Relaxed structures from a DFT study of the MnP-type NiSi(010) / 7 atomic planes of N-terminated rock-salt TiN(111) / MnP-type NiSi(010) junction

They can include metastable forms and reference structures, such as a clean host or a free molecule. Learned potentials proposed many of the starting structures, and made any amorphous part.

The stack (N60Ni112Si112Ti45), relaxed in r2SCAN under constraints:
329
Lattice="10.4115 0 0 -0.1383 11.0209 0 0 0 44" pbc="T T F"
Si 0.903 1.302 6.5
Si 6.109 1.302 6.5
Ni 2.6 2.791 6.5
Ni 7.806 2.791 6.5
Ni -0.016 3.48 6.5
Ni 5.189 3.48 6.5
Si 3.465 4.97 6.5
Si 8.671 4.97 6.5
Si 0.834 6.812 6.5
Si 6.039 6.812 6.5
Ni 2.531 8.301 6.5
Ni 7.736 8.301 6.5
Ni -0.086 8.99 6.5
Ni 5.12 8.99 6.5
Si 3.396 10.48 6.5
Si 8.602 10.48 6.5
Ni 5.161 0.032 8.161
Ni 10.367 0.032 8.161
Ni 2.545 0.72 8.161
Ni 7.751 0.72 8.161
Si 4.242 2.21 8.161
Si 9.448 2.21 8.161
Si 1.61 4.052 8.161
Si 6.816 4.052 8.161
Ni 5.092 5.542 8.161
Ni 10.298 5.542 8.161
Ni 2.476 6.231 8.161
Ni 7.682 6.231 8.161
Si 4.173 7.72 8.161
Si 9.379 7.72 8.161
Si 1.541 9.562 8.161
Si 6.747 9.562 8.161
Si 0.903 1.302 9.822
Si 6.109 1.302 9.822
Ni 2.6 2.791 9.822
Ni 7.806 2.791 9.822
Ni -0.016 3.48 9.822
Ni 5.189 3.48 9.822
Si 3.465 4.97 9.822
Si 8.671 4.97 9.822
Si 0.834 6.812 9.822
Si 6.039 6.812 9.822
Ni 2.531 8.301 9.822
Ni 7.736 8.301 9.822
Ni -0.086 8.99 9.822
Ni 5.12 8.99 9.822
Si 3.396 10.48 9.822
Si 8.602 10.48 9.822
Ni 7.735 0.741 11.449
Si 4.154 7.68 11.436
Si 9.373 7.661 11.424
Si 1.598 9.624 11.434
Si 6.741 9.604 11.437
Ni 5.14 0.062 11.494
Ni 10.363 0.064 11.462
Ni 2.563 0.754 11.475
Si 9.434 2.246 11.534
Si 1.573 4.002 11.534
Si 6.79 4.054 11.48
Ni 5.077 5.525 11.479
Ni 10.292 5.513 11.5
Ni 2.47 6.189 11.493
Ni 7.664 6.214 11.463
Si 4.287 2.246 11.552
Ni -0.041 9.017 12.91
Ni 7.718 8.297 13.027
Ni 5.07 9.03 13.021
Si 0.896 1.3 13.13
Ni 7.776 2.847 13.106
Si 0.891 6.793 13.137
Si 6.006 6.841 13.105
Ni 2.562 8.311 13.087
Si 8.569 10.469 13.094
Si 6.205 1.183 13.188
Ni 2.612 2.765 13.166
Si 3.529 4.923 13.17
Si 8.627 4.988 13.182
Si 3.351 10.529 13.193
Ni 10.311 3.409 13.32
Ni 5.246 3.464 13.282
Si 9.477 7.862 14.555
Ni 10.235 10.964 14.643
Si 6.521 9.457 14.696
Si 1.596 4.095 14.812
Ni 10.246 5.597 14.779
Ni 2.622 6.167 14.801
Ni 7.669 6.377 14.813
Si 4.205 7.803 14.785
Si 1.478 9.414 14.813
Ni 5.025 0.121 14.936
Ni 2.417 0.677 14.859
Ni 5.167 5.675 14.867
Si 8.976 2.192 14.994
Si 4.141 2.284 14.981
Si 6.9 4.236 15.046
Ni 7.965 0.161 15.119
Ni 6.459 2.091 15.229
Ni 10.313 3.463 16.246
Ni 8 8.598 16.188
Si 0.632 1.291 16.335
Ni 2.447 2.749 16.367
Si 3.868 4.61 16.365
Si 6.145 7.14 16.414
Ni 2.642 8.185 16.395
Ni 5.065 9.148 16.397
Si 1.23 6.276 16.529
Si 9.09 6.482 16.544
Ni 0.158 8.346 16.463
Si 3.114 10.413 16.486
Ni 7.971 3.338 16.872
Si 5.971 0.746 17.115
Si 8.589 10.899 17.161
N 10.29 0.509 17.835
N 7.569 0.988 18.047
N 9.646 3.386 18.064
N 4.088 4.836 18.074
N 1.307 5.621 18.132
N 6.177 6.977 18.133
N 8.246 9.384 18.083
N 5.476 10.159 18.065
N 2.669 10.742 18.141
N 4.959 1.765 18.155
N 2.05 2.577 18.212
N 6.883 4.085 18.204
N 8.933 6.292 18.223
N 3.349 7.769 18.167
N 0.559 8.513 18.274
Ti 3.698 3.063 19.063
Ti 0.867 3.885 19.105
Ti 4.98 8.379 19.052
Ti 1.631 0.952 19.222
Ti 8.508 4.601 19.204
Ti 5.77 5.299 19.167
Ti 2.991 6.133 19.183
Ti 7.776 7.631 19.194
Ti 2.201 9.018 19.153
Ti 4.393 0.186 19.348
Ti 9.233 1.746 19.252
Ti 6.488 2.452 19.268
Ti 0.171 6.858 19.28
Ti 9.853 9.689 19.324
Ti 7.04 10.452 19.431
N 5.279 3.607 20.435
N 2.494 4.343 20.432
N 4.559 6.559 20.434
N 3.207 1.411 20.473
N 0.424 2.161 20.457
N 8.082 2.901 20.501
N 10.137 5.089 20.49
N 7.349 5.847 20.468
N 1.773 7.283 20.49
N 9.373 8.048 20.5
N 6.578 8.754 20.472
N 3.831 9.481 20.478
N 1.045 10.253 20.494
N 8.67 10.995 20.518
N 6.017 0.674 20.564
Ti 6.139 7.097 21.638
Ti 10.389 0.469 21.697
Ti 7.639 1.218 21.738
Ti 4.843 1.932 21.69
Ti 2.05 2.642 21.677
Ti 9.692 3.385 21.727
Ti 6.902 4.104 21.707
Ti 4.101 4.814 21.669
Ti 1.356 5.564 21.716
Ti 8.959 6.347 21.702
Ti 3.384 7.795 21.68
Ti 0.598 8.526 21.719
Ti 2.649 10.698 21.715
Ti 8.215 9.259 21.755
Ti 5.454 9.951 21.791
N 5.724 5.358 22.846
N 4.39 0.182 22.95
N 1.604 0.936 22.923
N 3.661 3.132 22.892
N 0.902 3.865 22.941
N 8.535 4.614 22.932
N 2.931 6.058 22.9
N 0.151 6.796 22.929
N 7.77 7.568 22.939
N 2.24 9.01 22.942
N 9.838 9.769 22.933
N 9.246 1.681 22.977
N 6.466 2.425 22.961
N 5.014 8.306 22.97
N 7.044 10.489 22.983
Ti 4.559 6.594 23.991
Ti 5.259 3.579 24.121
Ti 2.503 4.277 24.144
Ti 7.349 5.839 24.059
Ti 1.75 7.36 24.111
Ti 5.983 0.723 24.234
Ti 3.242 1.432 24.157
Ti 10.11 5.077 24.179
Ti 1.048 10.209 24.151
Ti 8.626 10.908 24.23
Ti 0.453 2.131 24.304
Ti 8.045 2.962 24.341
Ti 9.402 8.03 24.259
Ti 3.803 9.43 24.298
Ti 6.614 8.668 24.373
N 4.874 1.958 25.174
N 9.692 3.446 25.187
N 6.784 4.255 25.249
N 0.626 8.56 25.15
N 8.257 9.278 25.246
N 0.029 0.374 25.314
N 7.653 1.188 25.33
N 2.079 2.667 25.295
N 8.933 6.297 25.267
N 6.128 6.884 25.338
N 5.428 10.081 25.293
N 2.662 10.793 25.298
N 4.177 5.031 25.38
N 3.357 7.659 25.358
N 1.453 5.502 25.58
Si 5.782 5.276 26.291
Si 3.012 6.123 26.276
Ni 3.756 2.573 26.54
Si 2.862 0.49 26.881
Si 8.472 6.597 26.921
Ni 1.004 8.412 26.94
Si 0.001 10.629 26.873
Si 7.883 1.394 27.036
Ni 9.302 3.255 27.03
Ni 6.523 7.867 27.022
Ni 8.943 8.824 27.006
Si 5.444 9.873 27.007
Ni 1.425 2.484 27.143
Si 0.701 4.698 27.069
Ni 3.669 8.341 27.254
Ni 5.324 3.869 28.175
Ni 3.818 5.763 28.313
Si 4.88 1.738 28.403
Si 7.625 3.715 28.434
Si 2.721 3.794 28.409
Ni 6.616 0.32 28.549
Ni 9.332 5.324 28.546
Ni 6.722 5.863 28.457
Ni 1.392 0.391 28.593
Si 10.116 1.929 28.597
Si 10.091 7.588 28.598
Si 7.406 9.22 28.618
Ni 3.925 10.627 28.561
Ni 9.008 10.854 28.61
Ni 1.386 6.088 28.725
Si 5.093 7.523 28.736
Si 2.108 9.234 28.674
Ni 6.512 2.535 30.134
Ni 1.427 2.575 30.094
Si 3.102 0.996 30.203
Si 8.231 1.081 30.241
Ni 9.143 3.248 30.247
Si 0.463 4.707 30.247
Si 5.54 4.817 30.207
Si 8.253 6.488 30.215
Ni 3.964 3.153 30.272
Si 3.035 6.57 30.287
Ni 3.869 8.735 30.326
Ni 9.045 8.713 30.315
Si 0.319 10.212 30.271
Si 5.596 10.177 30.293
Ni 1.252 8.043 30.411
Ni 6.547 7.995 30.385
Ni 1.458 0.491 31.896
Ni 6.662 0.483 31.914
Si 4.947 1.95 31.91
Si 10.173 1.996 31.87
Si 2.314 3.762 31.86
Si 7.466 3.771 31.852
Ni 4.006 5.271 31.935
Ni 9.197 5.258 31.921
Ni 6.602 5.946 31.903
Ni 1.389 5.953 31.917
Si 4.858 7.438 31.941
Si 10.036 7.414 31.948
Si 2.233 9.353 31.95
Ni 3.938 10.809 31.925
Ni 9.141 10.835 31.902
Si 7.455 9.352 31.962
Si 3.076 1.038 33.569
Si 8.282 1.038 33.569
Ni 1.352 2.529 33.569
Ni 6.558 2.529 33.569
Ni 3.942 3.217 33.569
Ni 9.147 3.217 33.569
Si 0.433 4.707 33.569
Si 5.639 4.707 33.569
Si 3.007 6.549 33.569
Si 8.213 6.549 33.569
Ni 1.283 8.039 33.569
Ni 6.489 8.039 33.569
Ni 3.872 8.728 33.569
Ni 9.078 8.728 33.569
Si 0.364 10.217 33.569
Si 5.569 10.217 33.569
Ni 1.449 0.466 35.23
Ni 6.655 0.466 35.23
Si 4.931 1.956 35.23
Si 10.137 1.956 35.23
Si 2.299 3.798 35.23
Si 7.505 3.798 35.23
Ni 3.996 5.288 35.23
Ni 9.202 5.288 35.23
Ni 1.38 5.976 35.23
Ni 6.586 5.976 35.23
Si 4.862 7.467 35.23
Si 10.068 7.467 35.23
Si 2.23 9.309 35.23
Si 7.436 9.309 35.23
Ni 3.927 10.798 35.23
Ni 9.133 10.798 35.23
Si 3.076 1.038 36.891
Si 8.282 1.038 36.891
Ni 1.352 2.529 36.891
Ni 6.558 2.529 36.891
Ni 3.942 3.217 36.891
Ni 9.147 3.217 36.891
Si 0.433 4.707 36.891
Si 5.639 4.707 36.891
Si 3.007 6.549 36.891
Si 8.213 6.549 36.891
Ni 1.283 8.039 36.891
Ni 6.489 8.039 36.891
Ni 3.872 8.728 36.891
Ni 9.078 8.728 36.891
Si 0.364 10.217 36.891
Si 5.569 10.217 36.891

The stack (N60Ni111Si111Ti45), relaxed in r2SCAN under constraints:
327
Lattice="10.4115 0 0 -0.1383 11.0209 0 0 0 44" pbc="T T F"
Si 0.952 1.26 6.5
Si 6.158 1.26 6.5
Ni 2.649 2.749 6.5
Ni 7.854 2.749 6.5
Ni 0.032 3.438 6.5
Ni 5.238 3.438 6.5
Si 3.514 4.929 6.5
Si 8.72 4.929 6.5
Si 0.883 6.771 6.5
Si 6.088 6.771 6.5
Ni 2.58 8.26 6.5
Ni 7.785 8.26 6.5
Ni -0.037 8.949 6.5
Ni 5.169 8.949 6.5
Si 3.445 10.439 6.5
Si 8.651 10.439 6.5
Ni 2.594 0.679 8.161
Ni 7.8 0.679 8.161
Si 4.291 2.168 8.161
Si 9.497 2.168 8.161
Si 1.659 4.01 8.161
Si 6.865 4.01 8.161
Ni -0.065 5.501 8.161
Ni 5.141 5.501 8.161
Ni 2.525 6.19 8.161
Ni 7.731 6.19 8.161
Si 4.222 7.679 8.161
Si 9.427 7.679 8.161
Si 1.59 9.521 8.161
Si 6.796 9.521 8.161
Ni -0.134 11.011 8.161
Ni 5.072 11.011 8.161
Si 0.952 1.26 9.822
Si 6.158 1.26 9.822
Ni 2.649 2.749 9.822
Ni 7.854 2.749 9.822
Ni 0.032 3.438 9.822
Ni 5.238 3.438 9.822
Si 3.514 4.929 9.822
Si 8.72 4.929 9.822
Si 0.883 6.771 9.822
Si 6.088 6.771 9.822
Ni 2.58 8.26 9.822
Ni 7.785 8.26 9.822
Ni -0.037 8.949 9.822
Ni 5.169 8.949 9.822
Si 3.445 10.439 9.822
Si 8.651 10.439 9.822
Ni 2.588 0.672 11.487
Ni 7.792 0.678 11.468
Si 4.289 2.147 11.461
Si 9.495 2.15 11.468
Si 1.67 4.025 11.464
Si 6.875 4.018 11.472
Ni 5.128 5.505 11.463
Ni 10.341 5.505 11.465
Ni 2.509 6.196 11.5
Ni 7.716 6.184 11.474
Si 4.199 7.682 11.487
Si 9.428 7.665 11.472
Si 1.593 9.507 11.512
Si 6.797 9.532 11.462
Ni -0.127 11.006 11.5
Ni 5.069 11.017 11.476
Si 6.177 1.249 13.15
Ni 7.877 2.744 13.148
Ni 2.66 2.764 13.101
Ni 5.248 3.444 13.073
Ni 0.03 3.462 13.057
Si 3.527 4.911 13.128
Si 8.69 4.935 13.145
Si 6.067 6.763 13.139
Ni 7.767 8.233 13.093
Ni -0.052 8.904 13.149
Ni 5.185 8.967 13.091
Si 8.631 10.398 13.116
Si 0.96 1.279 13.17
Si 0.855 6.743 13.165
Ni 2.581 8.29 13.208
Si 3.491 10.471 13.16
Ni 10.323 0.022 14.715
Ni 2.67 0.76 14.741
Ni 2.526 6.161 14.741
Ni 7.861 0.626 14.798
Si 4.331 2.235 14.807
Si 9.548 2.189 14.765
Si 1.637 3.912 14.846
Si 6.816 3.98 14.756
Ni 10.229 5.407 14.819
Ni 5.136 5.556 14.826
Ni 7.635 6.137 14.844
Si 9.356 7.627 14.784
Si 4.297 7.699 14.803
Si 6.763 9.482 14.807
Si 1.578 9.705 14.757
Ni 5.26 0.073 14.864
Si 6.645 1.725 16.227
Si 0.946 6.854 16.236
Ni 2.624 8.34 16.186
Ni -0.029 8.992 16.201
Si 3.501 4.976 16.335
Ni 0.108 3.322 16.431
Ni 5.315 3.527 16.354
Ni 7.775 8.245 16.387
Ni 5.128 9.013 16.426
Ni 2.796 2.798 16.5
Si 3.249 10.562 16.611
Si 8.827 10.724 16.651
Si 9.33 5.426 16.925
Si 6.452 6.211 16.871
N 8.204 6.618 17.744
N 0.47 6.083 17.793
N 5.568 7.443 17.829
N 7.692 9.784 17.795
N 4.672 10.425 17.829
N 2.219 0.102 17.867
N 9.668 0.783 17.9
N 6.949 1.606 17.914
N 4.155 2.414 17.937
N 1.368 3.067 17.922
N 9.021 3.948 17.858
N 6.174 4.73 17.866
N 3.371 5.347 18.003
N 2.687 8.179 18.06
N -0.1 8.961 18.076
Ti 0.939 1.35 18.837
Ti 8.577 2.139 18.938
Ti 5.749 2.929 18.937
Ti 6.376 10.916 18.935
Ti 3.774 0.74 19.036
Ti 2.969 3.589 19.014
Ti 7.147 8.058 19.047
Ti 4.343 8.696 18.979
Ti 1.542 9.482 18.953
Ti 0.235 4.243 19.077
Ti 4.978 5.812 19.146
Ti 2.223 6.585 19.056
Ti 9.867 7.373 19.095
Ti 7.786 5.034 19.169
Ti 9.181 10.185 19.209
N 5.364 1.162 20.227
N 2.539 1.861 20.243
N 10.181 2.591 20.225
N 7.391 3.352 20.248
N 5.932 9.234 20.235
N 8.112 0.44 20.268
N 4.59 4.099 20.27
N 1.798 4.83 20.291
N 9.443 5.563 20.292
N 6.66 6.323 20.298
N 3.846 7.037 20.306
N 1.06 7.76 20.332
N 3.152 9.932 20.285
N 0.39 10.705 20.291
N 8.691 8.496 20.35
Ti 6.947 1.664 21.438
Ti 2.104 0.169 21.501
Ti 9.752 0.943 21.512
Ti 4.171 2.403 21.455
Ti 1.402 3.093 21.472
Ti 9.024 3.859 21.498
Ti 6.212 4.613 21.497
Ti 3.401 5.318 21.519
Ti 0.612 6.016 21.545
Ti 8.256 6.799 21.54
Ti 5.503 7.526 21.53
Ti 2.711 8.239 21.513
Ti -0.094 9.001 21.524
Ti 7.538 9.757 21.509
Ti 4.764 10.468 21.466
N 3.728 0.66 22.674
N 0.954 1.385 22.734
N 8.581 2.128 22.718
N 5.777 2.88 22.659
N 2.972 3.576 22.723
N 0.201 4.312 22.738
N 7.832 5.091 22.746
N 2.272 6.54 22.746
N 9.874 7.284 22.742
N 4.312 8.743 22.733
N 1.523 9.492 22.742
N 6.385 10.983 22.73
N 5.06 5.842 22.771
N 7.089 8.021 22.766
N 9.155 10.235 22.779
Ti 4.612 4.117 23.807
Ti 5.311 1.09 23.913
Ti 2.554 1.787 23.945
Ti 7.412 3.352 23.854
Ti 1.79 4.887 23.929
Ti 10.183 2.602 23.965
Ti 1.102 7.725 23.958
Ti 8.675 8.428 24.027
Ti 5.891 9.254 24.012
Ti 3.15 9.961 23.963
Ti 8.098 0.466 24.14
Ti 9.442 5.556 24.071
Ti 3.841 6.944 24.104
Ti 0.352 10.663 24.128
Ti 6.651 6.193 24.178
N 9.736 0.974 24.975
N 6.843 1.772 25.038
N 0.669 6.081 24.968
N 8.3 6.805 25.049
N 4.791 10.504 24.956
N 2.134 0.195 25.09
N 8.985 3.813 25.063
N 6.183 4.408 25.129
N 5.479 7.609 25.092
N 2.713 8.315 25.108
N -0.069 8.918 25.12
N 7.558 9.731 25.121
N 4.234 2.554 25.186
N 3.414 5.181 25.161
N 1.509 3.021 25.386
Si 5.844 2.787 26.086
Si 3.066 3.641 26.082
Ni 3.817 0.103 26.336
Si 8.527 4.112 26.716
Si 0.053 8.148 26.676
Si 2.781 9.042 26.687
Ni 9.358 0.771 26.824
Ni 6.575 5.386 26.816
Ni 1.055 5.926 26.755
Ni 8.994 6.34 26.805
Si 5.498 7.394 26.804
Si 7.793 9.936 26.828
Ni 1.481 0.001 26.942
Si 0.754 2.217 26.869
Ni 3.723 5.861 27.054
Ni 5.381 1.388 27.972
Ni 3.874 3.281 28.126
Si 7.681 1.232 28.228
Si 2.776 1.313 28.205
Ni 6.777 3.381 28.244
Si 4.797 10.28 28.201
Ni 9.384 2.843 28.345
Ni 6.532 8.861 28.345
Si 10.137 5.107 28.404
Si 7.459 6.738 28.417
Ni 3.981 8.148 28.363
Ni 9.061 8.372 28.41
Ni 1.307 8.932 28.393
Si 10.031 10.47 28.394
Ni 1.438 3.615 28.525
Si 5.149 5.044 28.536
Si 2.166 6.756 28.479
Ni 1.481 0.095 29.892
Ni 6.567 0.057 29.932
Ni 9.197 0.769 30.046
Si 0.517 2.228 30.044
Si 5.591 2.345 30.001
Si 8.303 4.008 30.014
Si 3.018 9.539 30.002
Si 8.147 9.623 30.04
Ni 4.018 0.676 30.07
Si 3.088 4.095 30.09
Ni 9.097 6.234 30.118
Ni 3.926 6.258 30.127
Si 0.371 7.733 30.072
Si 5.651 7.701 30.092
Ni 6.6 5.519 30.187
Ni 1.305 5.565 30.215
Si 2.368 1.283 31.659
Si 7.52 1.292 31.651
Ni 4.06 2.793 31.735
Ni 9.251 2.778 31.72
Ni 1.443 3.473 31.716
Ni 6.656 3.467 31.702
Si 10.089 4.934 31.748
Si 4.913 4.959 31.742
Ni 3.993 8.332 31.725
Ni 9.196 8.356 31.702
Ni 1.374 9.035 31.695
Ni 6.579 9.027 31.713
Si 4.864 10.494 31.708
Si 10.089 10.539 31.669
Si 2.288 6.877 31.75
Si 7.508 6.875 31.764
Ni 1.407 0.05 33.368
Ni 6.613 0.05 33.368
Ni 3.996 0.739 33.368
Ni 9.202 0.739 33.368
Si 0.487 2.228 33.368
Si 5.693 2.228 33.368
Si 3.061 4.07 33.368
Si 8.267 4.07 33.368
Ni 1.338 5.561 33.368
Ni 6.543 5.561 33.368
Ni 3.927 6.249 33.368
Ni 9.133 6.249 33.368
Si 0.418 7.739 33.368
Si 5.624 7.739 33.368
Si 2.992 9.581 33.368
Si 8.198 9.581 33.368
Si 2.354 1.32 35.03
Si 7.56 1.32 35.03
Ni 4.051 2.809 35.03
Ni 9.257 2.809 35.03
Ni 1.435 3.498 35.03
Ni 6.64 3.498 35.03
Si 4.917 4.988 35.03
Si 10.122 4.988 35.03
Si 2.285 6.83 35.03
Si 7.491 6.83 35.03
Ni 3.982 8.32 35.03
Ni 9.188 8.32 35.03
Ni 1.365 9.008 35.03
Ni 6.571 9.008 35.03
Si 4.847 10.499 35.03
Si 10.053 10.499 35.03
Ni 1.407 0.05 36.691
Ni 6.613 0.05 36.691
Ni 3.996 0.739 36.691
Ni 9.202 0.739 36.691
Si 0.487 2.228 36.691
Si 5.693 2.228 36.691
Si 3.061 4.07 36.691
Si 8.267 4.07 36.691
Ni 1.338 5.561 36.691
Ni 6.543 5.561 36.691
Ni 3.927 6.249 36.691
Ni 9.133 6.249 36.691
Si 0.418 7.739 36.691
Si 5.624 7.739 36.691
Si 2.992 9.581 36.691
Si 8.198 9.581 36.691
